Relaxed structures from a DFT study of gaseous Ga(Me-amd); name: (N,N'-dimethylacetamidinato)gallium

They can include metastable forms and fragments. An ion may have rearranged or come apart. Learned potentials proposed many of the starting structures.

The neutral form of Ga(Me-amd) (4 C, 1 Ga, 9 H and 2 N atoms, singlet), relaxed in ωB97X-D3(BJ):
16
pbc="F F F"
Ga 2.681 -0.007 -0.4
C 0.269 2.371 -0.657
N 0.848 1.075 -0.391
C 0.152 0.013 -0.015
C -1.339 -0.019 0.193
N 0.924 -1.054 0.157
C 0.409 -2.34 0.558
H -0.223 2.812 0.23
H 1.072 3.061 -0.957
H -0.469 2.353 -1.48
H -1.568 -0.383 1.207
H -1.799 0.967 0.057
H -1.797 -0.726 -0.516
H -0.076 -2.317 1.553
H 1.242 -3.056 0.62
H -0.325 -2.753 -0.16

The cation of Ga(Me-amd) (4 C, 1 Ga, 9 H and 2 N atoms, charge +1, doublet), relaxed in ωB97X-D3(BJ):
16
pbc="F F F"
Ga 2.442 0.003 -0.335
C 0.302 2.408 -0.679
N 0.818 1.078 -0.397
C 0.114 0.011 -0.016
C -1.364 -0.015 0.194
N 0.894 -1.062 0.156
C 0.444 -2.381 0.57
H -0.169 2.853 0.212
H 1.139 3.052 -0.976
H -0.423 2.39 -1.507
H -1.585 -0.39 1.205
H -1.814 0.975 0.064
H -1.816 -0.716 -0.525
H 0.003 -2.356 1.579
H 1.307 -3.058 0.593
H -0.293 -2.792 -0.138

The anion of Ga(Me-amd) (4 C, 1 Ga, 9 H and 2 N atoms, charge -1, doublet), relaxed in ωB97X-D3(BJ):
16
pbc="F F F"
Ga 0.741 2.347 2.143
C 2.147 0.883 -0.024
N 0.863 0.983 0.651
C -0.086 0.132 0.176
C -1.445 0.197 0.848
N 0.166 -0.69 -0.799
C -0.896 -1.563 -1.248
H 2.059 1.095 -1.106
H 2.842 1.605 0.432
H 2.575 -0.134 0.057
H -1.706 -0.784 1.279
H -1.46 0.95 1.648
H -2.225 0.448 0.11
H -1.265 -2.255 -0.461
H -0.524 -2.193 -2.075
H -1.786 -1.022 -1.633
